Relaxed structures: Fm-3m CeO2(110) on Pnma CaTiO3(100)

2 cells of CeO2(110) on 1 of CaTiO3(100), with [001] along [001]; the film is strained by −0.6% and −1.1% in the plane and +0.9% along its normal. The learned potential PET-MAD placed the film on the substrate, for up to three pairs of terminations. DFT then relaxed up to 6 Å on each side of the interface, with the rest of the substrate held and the rest of the film rigid, and the same atoms of each slab alone.

The interface (14 Ca, 20 Ce, 82 O and 14 Ti atoms), relaxed in r2SCAN+rVV10:
130
Lattice="5.3625 0 0 0 7.62 0 0 0 51.2" pbc="T T F"
O 3.659 0.098 6.825
O 3.659 3.716 6.821
O 0.365 1.906 7.477
Ca 2.693 5.717 7.58
O 5.293 5.716 7.702
Ti 5.133 0.077 7.773
Ti 5.133 3.736 7.771
Ca 2.589 1.908 7.897
O 1.648 4.031 8.843
O 1.648 7.401 8.843
O 4.328 0.264 9.395
O 4.329 3.547 9.395
Ca 0.031 5.715 10.228
O 2.291 1.906 10.371
Ti 2.605 3.816 10.433
Ti 2.604 7.617 10.432
O 3.076 5.715 10.529
Ca 5.276 1.905 10.756
O 1.119 4.124 11.599
O 1.119 7.306 11.599
O 3.803 0.304 12.044
O 3.803 3.506 12.044
Ca 2.637 5.715 12.961
O 0.408 1.905 13.087
Ti 0 0 13.186
Ti 0 3.81 13.186
O 4.954 5.715 13.285
Ca 2.725 1.905 13.411
O 1.559 4.114 14.329
O 1.559 7.316 14.329
O 4.24 0.304 14.766
O 4.24 3.506 14.766
Ca 0.044 5.715 15.683
O 2.273 1.905 15.809
Ti 2.681 0 15.908
Ti 2.681 3.81 15.908
O 3.089 5.715 16.007
Ca 5.319 1.905 16.133
O 1.122 4.114 17.051
O 1.122 7.316 17.051
O 3.803 0.304 17.488
O 3.803 3.506 17.488
Ca 2.637 5.715 18.405
O 0.408 1.905 18.531
Ti 0 0 18.63
Ti 0 3.81 18.63
O 4.954 5.715 18.729
Ca 2.725 1.905 18.855
O 1.539 4.077 19.75
O 1.538 7.355 19.75
O 4.223 0.267 20.249
O 4.225 3.545 20.25
Ca 0.04 5.714 20.976
O 2.367 1.908 21.229
Ca 0.118 1.904 21.319
Ti 2.736 3.815 21.441
O 3.055 5.717 21.394
Ti 2.738 7.596 21.44
O 0.917 4.053 22.26
O 0.916 7.378 22.259
O 3.487 0.261 23.182
O 3.488 3.548 23.183
O 0.168 1.904 23.734
Ti 5.318 3.865 23.734
Ti 5.319 7.57 23.733
O 4.837 5.714 24.047
Ca 2.403 1.903 24.814
O 1.206 3.895 25.138
Ca 2.643 5.714 25.082
O 1.206 7.532 25.138
O 4.191 1.899 26.849
O 4.164 5.711 26.96
O 1.487 1.904 27.145
Ce 0.207 0.004 27.193
Ce 0.208 3.803 27.194
O 1.48 5.713 27.21
Ce 2.863 1.903 28.944
O 1.53 0.011 29.04
O 4.21 0.014 28.996
O 1.53 3.794 29.04
O 4.21 3.789 28.995
Ce 2.867 5.713 28.971
O 1.534 1.902 30.948
O 4.21 1.902 30.941
O 1.533 5.712 30.946
O 4.211 5.712 30.934
Ce 0.189 0.003 30.964
Ce 0.189 3.802 30.965
Ce 2.867 1.903 32.873
O 1.522 3.808 32.873
O 4.211 3.807 32.874
Ce 2.867 5.713 32.873
O 1.522 7.618 32.873
O 4.211 7.617 32.874
O 1.529 1.902 34.807
O 4.204 1.903 34.807
Ce 0.185 3.808 34.807
O 1.529 5.712 34.807
O 4.204 5.713 34.807
Ce 0.185 7.618 34.807
Ce 2.867 1.903 36.74
O 1.522 3.808 36.74
O 4.211 3.807 36.741
Ce 2.867 5.713 36.74
O 1.522 7.618 36.74
O 4.211 7.617 36.741
O 1.529 1.902 38.675
O 4.204 1.903 38.674
Ce 0.185 3.808 38.674
O 1.529 5.712 38.675
O 4.204 5.713 38.674
Ce 0.185 7.618 38.674
Ce 2.867 1.906 40.556
O 1.525 3.807 40.598
O 4.21 3.806 40.599
Ce 2.867 5.716 40.556
O 1.525 7.617 40.598
O 4.21 7.616 40.599
O 1.531 1.902 42.529
O 4.192 1.901 42.526
O 1.531 5.712 42.529
O 4.192 5.71 42.526
Ce 0.183 3.808 42.63
Ce 0.183 7.618 42.63
Ce 2.865 1.904 44.297
Ce 2.865 5.714 44.297
O 1.587 3.808 44.421
O 4.152 3.801 44.417
O 1.587 7.618 44.421
O 4.152 7.611 44.417

The strained slab of Fm-3m CeO2(110) alone (20 Ce and 40 O atoms), relaxed in r2SCAN+rVV10:
60
Lattice="5.3625 0 0 0 7.62 0 0 0 30.72" pbc="T T F"
O 1.449 1.901 6.695
O 4.25 1.902 6.695
O 1.449 5.711 6.695
O 4.25 5.712 6.695
Ce 0.169 3.808 6.82
Ce 0.169 7.618 6.82
Ce 2.85 1.902 8.511
Ce 2.85 5.712 8.511
O 1.499 3.807 8.595
O 4.2 3.807 8.595
O 1.499 7.617 8.595
O 4.2 7.617 8.595
O 1.51 1.902 10.527
O 4.189 1.902 10.527
O 1.51 5.712 10.527
O 4.189 5.712 10.527
Ce 0.168 3.807 10.555
Ce 0.168 7.617 10.555
Ce 2.849 1.903 12.458
O 1.505 3.808 12.458
O 4.194 3.807 12.459
Ce 2.849 5.712 12.458
O 1.505 7.617 12.458
O 4.194 7.617 12.459
O 1.512 1.902 14.392
O 4.186 1.903 14.392
Ce 0.168 3.807 14.392
O 1.512 5.712 14.392
O 4.186 5.712 14.392
Ce 0.168 7.617 14.392
Ce 2.849 1.903 16.326
O 1.505 3.808 16.326
O 4.194 3.807 16.326
Ce 2.849 5.712 16.326
O 1.505 7.617 16.326
O 4.194 7.617 16.326
O 1.512 1.902 18.26
O 4.186 1.903 18.259
Ce 0.168 3.807 18.259
O 1.512 5.712 18.26
O 4.186 5.712 18.259
Ce 0.168 7.617 18.259
Ce 2.849 1.905 20.14
Ce 2.849 5.715 20.14
O 1.508 3.807 20.183
O 4.193 3.806 20.184
O 1.508 7.617 20.183
O 4.193 7.616 20.184
O 1.514 1.902 22.115
O 4.175 1.9 22.111
O 1.514 5.712 22.115
O 4.175 5.71 22.111
Ce 0.166 3.808 22.215
Ce 0.166 7.618 22.215
Ce 2.848 1.904 23.882
Ce 2.848 5.714 23.882
O 1.57 3.808 24.006
O 4.135 3.801 24.002
O 1.57 7.618 24.006
O 4.135 7.611 24.002
